Relaxed structures from a DFT study of one Au atom on free-standing monolayer h-BN with a 21.8° tilt boundary of pentagons and heptagons, with B-B bonds

They can include metastable forms and reference structures, such as a clean host or a free molecule. Learned potentials proposed many of the starting structures, and made any amorphous part.

A slab (1 Au, 48 B and 48 N atoms, net moment 1 μB), relaxed in r2SCAN+rVV10:
97
Lattice="13.252 0 0 0 19.331 0 0 0 14" pbc="T T F"
Au 11.879 19.322 5.673
N 3.41 9.667 6.16
N 10.035 9.667 6.157
B 4.273 8.56 6.288
B 10.899 8.56 6.286
N 5.646 8.952 6.339
N 12.271 8.952 6.336
N 5.646 10.381 6.344
N 12.271 10.381 6.341
B 4.273 10.773 6.296
B 10.899 10.773 6.294
B 2.016 9.666 6.424
B 8.642 9.667 6.425
N 3.781 7.271 6.521
N 10.406 7.273 6.524
N 3.781 12.06 6.537
N 10.406 12.059 6.539
B 0.037 7.985 6.572
B 6.663 7.985 6.573
N 1.447 8.306 6.58
N 8.073 8.306 6.583
N 1.447 11.026 6.589
N 8.073 11.026 6.59
B 0.037 11.347 6.583
B 6.663 11.347 6.583
B 2.356 7.146 6.675
B 8.981 7.147 6.679
B 2.356 12.185 6.69
B 8.981 12.185 6.692
B 4.756 6.263 6.804
B 11.382 6.267 6.812
N 6.169 6.609 6.772
N 12.794 6.611 6.777
N 6.169 12.722 6.788
N 12.794 12.72 6.793
B 4.756 13.067 6.822
B 11.382 13.064 6.83
B 0.474 5.54 7.03
B 7.1 5.537 7.027
N 1.886 5.814 6.968
N 8.512 5.814 6.972
N 1.886 13.516 6.988
N 8.512 13.517 6.991
B 0.474 13.79 7.05
B 7.1 13.793 7.045
N 4.276 4.949 7.136
B 2.84 4.75 7.211
B 9.465 4.751 7.222
N 10.9 4.956 7.153
N 4.276 14.38 7.157
N 10.9 14.374 7.174
B 2.84 14.58 7.232
B 9.465 14.579 7.242
N 0.005 4.202 7.336
N 6.631 4.197 7.323
N 6.631 15.134 7.343
B 5.225 3.886 7.384
B 11.851 3.898 7.405
N 0.005 15.127 7.356
B 5.225 15.444 7.403
B 11.851 15.432 7.424
B 7.564 3.145 7.619
B 0.942 3.152 7.626
N 2.361 3.445 7.575
N 8.985 3.444 7.584
N 2.362 15.885 7.596
N 8.985 15.886 7.604
B 0.942 16.179 7.645
B 7.564 16.186 7.637
N 4.761 2.549 7.69
N 11.385 2.564 7.724
N 4.761 16.782 7.706
N 11.385 16.767 7.74
B 5.669 1.407 7.879
B 12.305 1.432 7.871
N 0.459 1.803 7.935
N 7.079 1.793 7.917
B 3.334 2.42 7.859
B 9.958 2.425 7.879
B 3.334 16.912 7.875
B 9.958 16.906 7.895
N 0.459 17.529 7.948
N 7.079 17.539 7.929
B 5.669 17.925 7.888
B 12.305 17.9 7.881
N 5.121 0.001 8.016
N 11.744 0.001 8.039
B 3.681 0.001 8.245
B 1.452 0.833 8.246
B 8.07 0.832 8.248
B 10.285 0.001 8.263
N 2.85 1.178 8.3
N 9.471 1.181 8.318
N 2.85 18.156 8.31
N 9.471 18.153 8.328
B 1.452 18.501 8.252
B 8.07 18.502 8.254

A slab (1 Au, 48 B and 48 N atoms, net moment 1 μB), relaxed in r2SCAN+rVV10:
97
Lattice="13.252 0 0 0 19.331 0 0 0 14" pbc="T T F"
Au 1.3 0.003 5.764
N 3.388 9.665 6.084
N 10.014 9.665 6.078
B 4.252 8.559 6.224
B 10.877 8.559 6.218
B 4.252 10.771 6.222
B 10.877 10.771 6.217
N 5.625 8.951 6.27
N 12.251 8.951 6.266
N 5.625 10.38 6.269
N 12.251 10.379 6.266
B 1.996 9.665 6.364
B 8.622 9.665 6.356
N 3.76 7.276 6.482
N 10.386 7.274 6.472
B 0.016 7.99 6.525
B 6.642 7.987 6.52
N 1.426 8.31 6.535
N 8.052 8.308 6.525
N 1.426 11.021 6.533
N 8.052 11.023 6.525
B 0.016 11.34 6.523
B 6.642 11.344 6.518
N 3.76 12.056 6.478
N 10.386 12.056 6.47
B 2.335 7.155 6.647
B 8.961 7.15 6.63
B 2.335 12.177 6.643
B 8.961 12.181 6.629
N 6.148 6.616 6.738
N 12.772 6.621 6.747
N 6.148 12.715 6.735
N 12.772 12.71 6.744
B 4.735 6.273 6.781
B 11.36 6.273 6.777
B 4.735 13.058 6.777
B 11.36 13.058 6.774
N 8.491 5.821 6.936
N 8.491 13.51 6.934
B 7.08 5.547 6.999
B 0.452 5.559 7.028
N 1.865 5.831 6.968
N 1.865 13.501 6.963
B 0.452 13.773 7.024
B 7.08 13.784 6.996
N 4.255 4.966 7.137
N 10.879 4.963 7.124
N 4.255 14.366 7.132
N 10.879 14.368 7.121
B 2.819 4.769 7.219
B 9.443 4.758 7.188
B 2.819 14.562 7.212
B 9.443 14.573 7.185
N 6.612 4.21 7.306
N 13.233 4.227 7.348
N 6.612 15.121 7.303
N 13.233 15.104 7.343
B 5.208 3.903 7.379
B 11.829 3.905 7.384
B 5.208 15.428 7.375
B 11.829 15.426 7.38
N 8.964 3.452 7.545
N 8.964 15.879 7.542
B 0.915 3.178 7.628
B 7.545 3.153 7.586
N 2.339 3.467 7.582
N 2.339 15.865 7.576
B 0.916 16.154 7.622
B 7.545 16.178 7.584
N 4.747 2.565 7.68
N 11.364 2.563 7.67
N 4.747 16.767 7.676
N 11.364 16.768 7.668
B 5.655 1.413 7.837
B 12.269 1.418 7.833
B 3.319 2.436 7.825
B 9.936 2.426 7.822
B 3.319 16.895 7.82
B 9.936 16.905 7.82
B 5.655 17.918 7.836
B 12.269 17.913 7.831
N 0.422 1.822 7.876
N 7.063 1.798 7.87
N 0.422 17.51 7.872
N 7.063 17.533 7.868
N 5.113 0 7.951
N 11.73 0 7.954
B 1.445 0.839 7.981
B 1.445 18.492 7.979
B 3.67 0 8.125
B 10.288 0 8.177
B 8.057 0.83 8.175
N 2.835 1.169 8.171
N 9.455 1.175 8.236
N 2.835 18.162 8.168
N 9.455 18.156 8.235
B 8.057 18.501 8.174

A slab (1 Au, 48 B and 48 N atoms, net moment 1 μB), relaxed in r2SCAN+rVV10:
97
Lattice="13.252 0 0 0 19.331 0 0 0 14" pbc="T T F"
N 3.397 9.659 4.909
N 10.023 9.659 4.904
B 4.26 8.553 5.034
B 10.886 8.553 5.027
B 4.26 10.767 5.028
B 10.886 10.767 5.024
N 5.632 8.945 5.082
N 12.259 8.945 5.073
B 2.001 9.66 5.15
N 5.632 10.374 5.078
N 12.259 10.375 5.072
N 3.768 7.261 5.247
N 10.394 7.261 5.244
B 8.627 9.66 5.153
N 3.768 12.06 5.236
N 10.394 12.058 5.239
B 0.024 7.971 5.286
B 6.65 7.974 5.296
N 1.433 8.293 5.295
N 8.059 8.296 5.303
N 1.434 11.027 5.29
N 8.059 11.024 5.3
B 0.024 11.349 5.281
B 6.65 11.346 5.291
B 2.341 7.13 5.38
B 8.968 7.135 5.389
B 2.341 12.191 5.37
B 8.968 12.185 5.384
B 4.742 6.247 5.507
B 11.37 6.247 5.501
N 6.155 6.595 5.48
N 12.783 6.59 5.464
N 6.155 12.725 5.471
N 12.783 12.73 5.457
B 4.742 13.074 5.495
B 11.369 13.073 5.494
N 1.873 5.787 5.637
N 1.873 13.534 5.626
B 0.461 5.509 5.688
B 7.086 5.519 5.717
N 8.498 5.797 5.661
N 8.498 13.523 5.654
B 0.461 13.812 5.678
B 7.086 13.801 5.708
N 4.261 4.925 5.809
N 10.889 4.929 5.814
N 4.261 14.396 5.795
N 10.889 14.392 5.806
B 2.826 4.718 5.872
B 9.452 4.729 5.893
B 2.825 14.604 5.859
B 9.452 14.591 5.885
B 11.839 3.862 6.048
N 6.616 4.176 6
N 13.246 4.161 5.961
N 6.616 15.144 5.991
N 13.246 15.16 5.95
B 5.211 15.459 6.042
B 11.838 15.459 6.039
B 5.211 3.862 6.053
N 2.348 3.405 6.223
N 8.973 3.423 6.25
N 2.348 15.916 6.21
N 8.973 15.897 6.242
B 0.928 3.108 6.264
B 7.552 3.126 6.298
B 0.928 16.213 6.252
B 7.552 16.194 6.289
N 4.746 16.797 6.346
N 4.746 2.523 6.356
N 11.374 2.53 6.369
N 11.374 16.79 6.362
B 3.322 2.391 6.544
B 3.322 16.93 6.532
B 9.947 16.916 6.543
B 5.66 1.392 6.568
B 12.281 1.394 6.583
N 0.443 1.768 6.623
N 7.069 1.778 6.608
B 9.947 2.404 6.55
N 7.069 17.541 6.602
N 0.443 17.553 6.614
B 5.66 17.928 6.563
B 12.281 17.926 6.578
N 5.109 19.325 6.723
N 11.73 19.325 6.725
B 8.064 0.824 6.954
N 9.462 1.172 7.019
N 9.462 18.147 7.014
B 8.063 18.495 6.951
B 3.675 19.325 7.001
B 10.291 19.325 6.962
N 2.852 1.174 7.078
N 2.851 18.145 7.07
B 1.435 0.896 7.181
B 1.435 18.422 7.174
Au 0.858 19.319 9.096

A slab (1 Au, 48 B and 48 N atoms, net moment 1 μB), relaxed in r2SCAN+rVV10:
97
Lattice="13.252 0 0 0 19.331 0 0 0 14" pbc="T T F"
Au 0.867 0 4.9
B 1.444 0.902 6.817
B 1.444 18.428 6.818
N 2.86 1.179 6.92
N 2.86 18.151 6.922
B 3.684 -0.001 6.995
B 10.299 -0.001 7.035
B 8.072 0.829 7.043
N 9.471 1.177 6.979
N 9.471 18.153 6.982
B 8.072 18.501 7.045
N 5.118 0 7.272
N 11.739 0 7.271
B 5.668 1.398 7.428
B 12.29 1.399 7.414
N 0.452 1.773 7.375
N 7.077 1.784 7.388
B 9.956 2.409 7.447
N 7.077 17.546 7.393
N 0.452 17.557 7.377
B 5.668 17.933 7.431
B 12.29 17.931 7.416
B 3.33 2.396 7.455
B 3.33 16.934 7.459
B 9.955 16.922 7.452
N 4.755 2.529 7.642
N 11.383 2.536 7.628
N 4.755 16.802 7.647
N 11.383 16.795 7.632
B 0.936 3.113 7.735
B 7.561 3.132 7.699
N 8.982 3.429 7.747
B 0.936 16.218 7.739
B 7.56 16.199 7.706
N 2.357 3.411 7.776
N 2.357 15.92 7.781
N 8.982 15.903 7.754
B 5.219 3.868 7.945
B 11.847 3.868 7.95
N 0.003 4.166 8.038
N 6.625 4.183 7.997
N 6.625 15.15 8.006
N 0.002 15.165 8.043
B 5.219 15.464 7.953
B 11.847 15.463 7.956
B 2.834 4.723 8.128
B 9.461 4.735 8.105
B 2.834 14.609 8.136
B 9.461 14.596 8.113
N 4.269 4.931 8.192
N 10.897 4.934 8.185
N 4.269 14.401 8.202
N 10.897 14.397 8.191
B 0.47 5.514 8.312
B 7.095 5.525 8.283
N 8.507 5.803 8.338
N 8.507 13.529 8.346
B 0.47 13.817 8.318
B 7.094 13.807 8.292
N 1.882 5.793 8.364
N 1.882 13.539 8.372
B 4.751 6.252 8.497
B 11.378 6.252 8.499
N 6.163 6.601 8.523
N 12.792 6.596 8.536
N 6.163 12.731 8.532
N 12.791 12.736 8.541
B 4.751 13.08 8.507
B 11.378 13.079 8.505
B 2.35 7.135 8.624
B 8.977 7.14 8.612
B 2.35 12.197 8.632
B 8.977 12.191 8.617
B 0.033 7.976 8.716
B 6.658 7.979 8.708
N 1.442 8.299 8.709
N 8.068 8.302 8.7
N 1.443 11.033 8.713
N 8.068 11.03 8.704
B 0.033 11.355 8.719
B 6.658 11.352 8.713
N 3.776 7.266 8.759
N 10.403 7.267 8.757
B 8.636 9.665 8.849
N 3.776 12.066 8.77
N 10.403 12.064 8.761
N 5.64 8.951 8.926
N 12.268 8.95 8.927
B 2.009 9.666 8.856
N 5.64 10.38 8.929
N 12.268 10.38 8.928
B 4.268 8.558 8.974
B 10.895 8.558 8.973
B 4.268 10.773 8.98
B 10.895 10.772 8.975
N 3.406 9.665 9.1
N 10.032 9.665 9.096

A slab (48 B and 48 N atoms), relaxed in r2SCAN+rVV10:
96
Lattice="13.252 0 0 0 19.331 0 0 0 14" pbc="T T F"
N 3.401 9.668 5.925
N 10.029 9.668 5.942
B 4.265 8.56 6.046
B 10.892 8.56 6.065
N 5.638 8.952 6.094
N 12.264 8.952 6.119
N 5.638 10.381 6.105
N 12.264 10.38 6.131
B 4.265 10.773 6.063
B 10.892 10.773 6.083
B 2.008 9.666 6.196
B 8.634 9.666 6.196
N 3.773 7.27 6.276
N 10.399 7.27 6.286
B 0.03 7.983 6.343
B 6.655 7.983 6.328
N 1.44 8.305 6.348
N 8.065 8.304 6.342
B 6.655 11.348 6.347
N 3.773 12.06 6.308
N 10.399 12.06 6.32
B 2.348 7.144 6.434
B 8.974 7.144 6.434
N 1.44 11.026 6.365
N 8.065 11.027 6.358
B 0.03 11.347 6.363
N 6.161 6.607 6.523
N 12.787 6.607 6.534
B 2.348 12.186 6.462
B 8.973 12.186 6.463
B 4.748 6.261 6.556
B 11.375 6.261 6.565
N 6.161 12.723 6.553
N 12.787 12.722 6.566
B 4.748 13.068 6.589
B 11.375 13.068 6.599
N 1.878 5.811 6.72
N 8.504 5.81 6.718
B 0.467 5.534 6.78
B 7.092 5.534 6.774
N 1.878 13.518 6.754
N 8.504 13.519 6.75
B 0.467 13.795 6.814
B 7.092 13.795 6.806
N 4.267 4.947 6.888
N 10.893 4.946 6.891
N 4.267 14.382 6.919
N 10.893 14.383 6.924
B 2.832 4.745 6.96
B 9.457 4.745 6.961
B 2.832 14.584 6.993
B 9.457 14.584 6.994
B 5.218 3.884 7.133
B 11.844 3.884 7.138
N 6.623 4.194 7.07
N 13.25 4.194 7.074
N 6.623 15.135 7.102
N 13.25 15.135 7.109
B 5.218 15.446 7.164
B 11.844 15.445 7.17
N 2.353 3.438 7.316
N 8.978 3.438 7.316
N 8.978 15.891 7.35
N 4.754 2.547 7.439
N 11.38 2.547 7.444
B 0.931 3.14 7.364
B 7.557 3.141 7.361
N 2.353 15.891 7.35
B 0.931 16.189 7.396
B 7.557 16.189 7.392
N 4.754 16.783 7.466
N 11.38 16.783 7.472
B 5.664 1.406 7.631
B 12.29 1.406 7.637
B 3.327 2.417 7.607
B 9.952 2.417 7.61
B 3.327 16.914 7.635
B 9.952 16.914 7.638
B 5.664 17.926 7.647
N 0.448 1.79 7.668
N 7.073 1.79 7.663
N 0.448 17.541 7.691
N 7.073 17.541 7.685
B 12.29 17.926 7.654
N 5.114 0.001 7.774
N 11.74 0.001 7.781
B 3.674 0.002 8.006
B 10.3 0.002 8.009
B 1.444 0.831 7.998
B 8.069 0.831 7.996
B 1.444 18.503 8.011
B 8.069 18.503 8.008
N 2.843 1.178 8.055
N 9.468 1.178 8.056
N 2.843 18.157 8.073
N 9.468 18.157 8.075
